Relaxed structures from a DFT study of the gas-phase protolysis Zn(CH3)2 + CH3OH → Zn(CH3O)(CH3) + CH4

They can include metastable forms and fragments. Learned potentials proposed many of the starting structures.

A free molecule (2 C, 6 H, 1 O and 1 Zn atoms, singlet), relaxed in ωB97X-D3(BJ):
10
pbc="F F F"
Zn 0.262 0.199 0.546
C 1.92 -0.085 1.48
H 1.893 -1.022 2.058
H 2.122 0.741 2.179
H 2.764 -0.146 0.774
C -1.796 0.045 -1.44
H -1.883 -1.06 -1.452
H -1.17 0.338 -2.306
H -2.808 0.452 -1.618
O -1.303 0.538 -0.221
